Relaxed structures: Fm-3m NaCl(100) on P42/ncm AuBr(001)

9 cells of NaCl(100) on 8 of AuBr(001), with [01-1] along [110]; the film is strained by +0.5% and +0.5% in the plane and +0.1% along its normal. The learned potential PET-MAD placed the film on the substrate, for up to three pairs of terminations. DFT then relaxed up to 6 Å on each side of the interface, with the rest of the substrate held and the rest of the film rigid, and the same atoms of each slab alone.

The interface (48 Au, 48 Br, 63 Cl and 63 Na atoms), relaxed in r2SCAN+rVV10:
222
Lattice="8.3673 8.3673 0 -8.3673 8.3673 0 0 0 50.4" pbc="T T F"
Br 0.002 2.089 6.96
Br -4.181 6.273 6.96
Br 0.002 6.273 6.96
Br 4.186 6.273 6.96
Br -4.181 10.457 6.96
Br 0.002 10.457 6.96
Br 4.186 10.457 6.96
Br 0.002 14.64 6.96
Au -1.042 3.131 8.955
Au -3.136 5.225 8.953
Au 1.048 5.225 8.953
Au -5.226 7.314 8.955
Au -1.042 7.314 8.955
Au 3.141 7.314 8.955
Au -7.319 9.409 8.953
Au -3.136 9.409 8.953
Au 1.048 9.409 8.953
Au 5.231 9.409 8.953
Au -5.226 11.498 8.955
Au -1.042 11.498 8.955
Au 3.141 11.498 8.955
Au -3.136 13.592 8.953
Au 1.048 13.592 8.953
Au -1.042 15.682 8.955
Br -2.089 4.176 10.939
Br 2.095 4.176 10.939
Br -6.273 8.36 10.939
Br -2.089 8.36 10.939
Br 2.095 8.36 10.939
Br 6.278 8.36 10.939
Br -2.089 12.544 10.939
Br 2.095 12.544 10.939
Br 0 2.092 13.241
Br -4.184 6.276 13.241
Br 0 6.276 13.241
Br 4.184 6.276 13.241
Br -4.184 10.459 13.241
Br 0 10.459 13.241
Br 4.184 10.459 13.241
Br 0 14.643 13.241
Au -1.046 1.046 15.227
Au -3.138 3.138 15.227
Au 1.046 3.138 15.227
Au -5.23 5.23 15.227
Au -1.046 5.23 15.227
Au 3.138 5.23 15.227
Au -7.321 7.321 15.227
Au -3.138 7.321 15.227
Au 1.046 7.321 15.227
Au 5.23 7.321 15.227
Au -5.23 9.413 15.227
Au -1.046 9.413 15.227
Au 3.138 9.413 15.227
Au -3.138 11.505 15.227
Au 1.046 11.505 15.227
Au -1.046 13.597 15.227
Br -2.092 4.184 17.214
Br 2.092 4.184 17.214
Br -6.276 8.367 17.214
Br -2.092 8.367 17.214
Br 2.092 8.367 17.214
Br 6.276 8.367 17.214
Br -2.092 12.551 17.214
Br 2.092 12.551 17.214
Br 0.012 2.074 19.479
Br -4.189 6.285 19.54
Br -0.03 6.282 19.501
Br 4.196 6.265 19.494
Br -4.169 10.419 19.514
Br -0.001 10.466 19.506
Br 4.174 10.488 19.496
Br 0.034 14.622 19.513
Au -1.038 3.127 21.458
Au -3.127 5.223 21.508
Au 1.049 5.22 21.461
Au -5.229 7.322 21.534
Au -1.041 7.321 21.511
Au 3.141 7.319 21.469
Au -7.32 9.408 21.483
Au -3.127 9.403 21.521
Au 1.058 9.408 21.478
Au 5.237 9.411 21.456
Au -5.231 11.495 21.471
Au -1.043 11.504 21.496
Au 3.142 11.504 21.506
Au -3.132 13.589 21.486
Au 1.057 13.587 21.522
Au -1.041 15.684 21.469
Br 6.243 8.341 23.449
Br -2.045 4.158 23.47
Br 2.112 4.205 23.455
Br 2.096 8.347 23.47
Br -6.291 8.401 23.501
Br -2.021 8.412 23.517
Br -2.111 12.537 23.491
Br 2.06 12.487 23.515
Cl 0.302 2.028 26.637
Cl 3.106 4.826 26.748
Cl -5.264 7.597 26.745
Cl 0.295 7.599 26.683
Cl -2.491 10.396 26.699
Na 0.302 10.396 26.73
Cl 3.1 10.398 26.673
Cl 0.298 13.191 26.695
Cl -2.494 4.827 26.783
Na 0.303 4.821 26.759
Na -2.491 7.601 26.787
Na 3.098 7.607 26.784
Cl 5.878 7.597 26.778
Na -5.27 10.394 26.753
Na 5.883 10.4 26.766
Na -2.485 13.188 26.796
Na 3.096 13.189 26.779
Na 0.303 15.971 26.761
Na 0.303 2.027 29.446
Na -2.488 4.818 29.511
Cl 0.305 4.813 29.516
Na 3.094 4.819 29.495
Na -5.274 7.607 29.493
Cl -2.483 7.611 29.532
Na 0.302 7.606 29.467
Cl 3.085 7.612 29.527
Na 5.884 7.604 29.508
Cl -5.28 10.394 29.512
Na -2.486 10.396 29.476
Cl 0.304 10.394 29.5
Na 3.093 10.396 29.463
Cl 5.883 10.395 29.52
Cl -2.482 13.179 29.535
Na 0.305 13.183 29.471
Cl 3.085 13.18 29.526
Cl 0.305 15.977 29.517
Cl 0.301 2.029 32.282
Cl -2.488 4.818 32.282
Na 0.301 4.818 32.282
Cl 3.09 4.818 32.282
Cl -5.277 7.607 32.282
Na -2.488 7.607 32.282
Cl 0.301 7.607 32.282
Na 3.09 7.607 32.282
Cl 5.879 7.607 32.282
Na -5.277 10.396 32.282
Cl -2.488 10.396 32.282
Na 0.301 10.396 32.282
Cl 3.09 10.396 32.282
Na 5.879 10.396 32.282
Na -2.488 13.185 32.282
Cl 0.301 13.185 32.282
Na 3.09 13.185 32.282
Na 0.301 15.974 32.282
Na 0.301 2.029 35.059
Na -2.488 4.818 35.059
Cl 0.301 4.818 35.059
Na 3.09 4.818 35.059
Na -5.277 7.607 35.059
Cl -2.488 7.607 35.059
Na 0.301 7.607 35.059
Cl 3.09 7.607 35.059
Na 5.879 7.607 35.059
Cl -5.277 10.396 35.059
Na -2.488 10.396 35.059
Cl 0.301 10.396 35.059
Na 3.09 10.396 35.059
Cl 5.879 10.396 35.059
Cl -2.488 13.185 35.059
Na 0.301 13.185 35.059
Cl 3.09 13.185 35.059
Cl 0.301 15.974 35.059
Cl 0.301 2.029 37.836
Cl -2.488 4.818 37.836
Na 0.301 4.818 37.836
Cl 3.09 4.818 37.836
Cl -5.277 7.607 37.836
Na -2.488 7.607 37.836
Cl 0.301 7.607 37.836
Na 3.09 7.607 37.836
Cl 5.879 7.607 37.836
Na -5.277 10.396 37.836
Cl -2.488 10.396 37.836
Na 0.301 10.396 37.836
Cl 3.09 10.396 37.836
Na 5.879 10.396 37.836
Na -2.488 13.185 37.836
Cl 0.301 13.185 37.836
Na 3.09 13.185 37.836
Na 0.301 15.974 37.836
Na 0.314 2.036 40.631
Na -2.475 4.825 40.631
Cl 0.304 4.818 40.6
Na 3.103 4.825 40.631
Na -5.264 7.614 40.631
Cl -2.485 7.607 40.6
Na 0.314 7.614 40.631
Cl 3.093 7.607 40.6
Na 5.892 7.614 40.631
Cl -5.274 10.396 40.6
Na -2.475 10.403 40.631
Cl 0.304 10.396 40.6
Na 3.103 10.403 40.631
Cl 5.882 10.396 40.6
Cl -2.485 13.185 40.6
Na 0.314 13.192 40.631
Cl 3.093 13.185 40.6
Cl 0.304 15.975 40.6
Na 0.306 4.82 43.336
Na -2.483 7.609 43.336
Na 3.095 7.609 43.336
Na -5.272 10.398 43.336
Na 0.306 10.398 43.336
Na 5.884 10.398 43.336
Na -2.483 13.187 43.336
Na 3.095 13.187 43.336
Na 0.306 15.976 43.336
Cl 0.306 2.029 43.44
Cl -2.483 4.818 43.44
Cl 3.095 4.818 43.44
Cl -5.273 7.607 43.44
Cl 0.306 7.607 43.44
Cl 5.884 7.607 43.44
Cl -2.483 10.396 43.44
Cl 3.095 10.396 43.44
Cl 0.306 13.185 43.44

The strained slab of Fm-3m NaCl(100) alone (63 Cl and 63 Na atoms), relaxed in r2SCAN+rVV10:
126
Lattice="8.3673 8.3673 0 -8.3673 8.3673 0 0 0 30.24" pbc="T T F"
Cl 0.305 2.025 6.741
Cl -2.486 4.817 6.744
Cl 3.094 4.817 6.742
Cl -5.271 7.607 6.745
Cl 0.304 7.608 6.745
Cl 5.881 7.606 6.741
Cl -2.483 10.398 6.742
Cl 3.093 10.397 6.742
Cl 0.307 13.191 6.743
Na 0.302 4.815 6.846
Na -2.483 7.609 6.846
Na 3.093 7.607 6.846
Na -5.27 10.394 6.848
Na 0.308 10.398 6.849
Na 5.884 10.394 6.846
Na -2.485 13.186 6.848
Na 3.097 13.189 6.848
Na 0.305 15.965 6.849
Na 0.304 2.027 9.537
Na -2.483 4.819 9.541
Na 3.093 4.819 9.54
Na -5.271 7.608 9.544
Na 0.305 7.606 9.54
Na 5.883 7.606 9.54
Na -2.485 10.396 9.542
Na 3.093 10.396 9.539
Na 0.307 13.185 9.543
Cl 0.303 4.816 9.576
Cl -2.486 7.608 9.577
Cl 3.092 7.606 9.577
Cl -5.276 10.397 9.578
Cl 0.303 10.396 9.577
Cl 5.883 10.394 9.576
Cl -2.485 13.185 9.577
Cl 3.093 13.184 9.578
Cl 0.304 15.973 9.577
Cl 0.301 2.029 12.341
Cl -2.488 4.818 12.341
Na 0.301 4.818 12.341
Cl 3.09 4.818 12.341
Cl -5.277 7.607 12.341
Na -2.488 7.607 12.341
Cl 0.301 7.607 12.341
Na 3.09 7.607 12.341
Cl 5.879 7.607 12.341
Na -5.277 10.396 12.341
Cl -2.488 10.396 12.341
Na 0.301 10.396 12.341
Cl 3.09 10.396 12.341
Na 5.879 10.396 12.341
Na -2.488 13.185 12.341
Cl 0.301 13.185 12.341
Na 3.09 13.185 12.341
Na 0.301 15.974 12.341
Na 0.301 2.029 15.118
Na -2.488 4.818 15.118
Cl 0.301 4.818 15.118
Na 3.09 4.818 15.118
Na -5.277 7.607 15.118
Cl -2.488 7.607 15.118
Na 0.301 7.607 15.118
Cl 3.09 7.607 15.118
Na 5.879 7.607 15.118
Cl -5.277 10.396 15.118
Na -2.488 10.396 15.118
Cl 0.301 10.396 15.118
Na 3.09 10.396 15.118
Cl 5.879 10.396 15.118
Cl -2.488 13.185 15.118
Na 0.301 13.185 15.118
Cl 3.09 13.185 15.118
Cl 0.301 15.974 15.118
Cl 0.301 2.029 17.895
Cl -2.488 4.818 17.895
Na 0.301 4.818 17.895
Cl 3.09 4.818 17.895
Cl -5.277 7.607 17.895
Na -2.488 7.607 17.895
Cl 0.301 7.607 17.895
Na 3.09 7.607 17.895
Cl 5.879 7.607 17.895
Na -5.277 10.396 17.895
Cl -2.488 10.396 17.895
Na 0.301 10.396 17.895
Cl 3.09 10.396 17.895
Na 5.879 10.396 17.895
Na -2.488 13.185 17.895
Cl 0.301 13.185 17.895
Na 3.09 13.185 17.895
Na 0.301 15.974 17.895
Na 0.314 2.036 20.69
Na -2.475 4.825 20.69
Cl 0.304 4.818 20.659
Na 3.103 4.825 20.69
Na -5.264 7.614 20.69
Cl -2.485 7.607 20.659
Na 0.314 7.614 20.69
Cl 3.093 7.607 20.659
Na 5.892 7.614 20.69
Cl -5.274 10.396 20.659
Na -2.475 10.403 20.69
Cl 0.304 10.396 20.659
Na 3.103 10.403 20.69
Cl 5.882 10.396 20.659
Cl -2.485 13.185 20.659
Na 0.314 13.192 20.69
Cl 3.093 13.185 20.659
Cl 0.304 15.975 20.659
Na 0.306 4.82 23.395
Na -2.483 7.609 23.395
Na 3.095 7.609 23.395
Na -5.272 10.398 23.395
Na 0.306 10.398 23.395
Na 5.884 10.398 23.395
Na -2.483 13.187 23.395
Na 3.095 13.187 23.395
Na 0.306 15.976 23.395
Cl 0.306 2.029 23.499
Cl -2.483 4.818 23.499
Cl 3.095 4.818 23.499
Cl -5.273 7.607 23.499
Cl 0.306 7.607 23.499
Cl 5.884 7.607 23.499
Cl -2.483 10.396 23.499
Cl 3.095 10.396 23.499
Cl 0.306 13.185 23.499
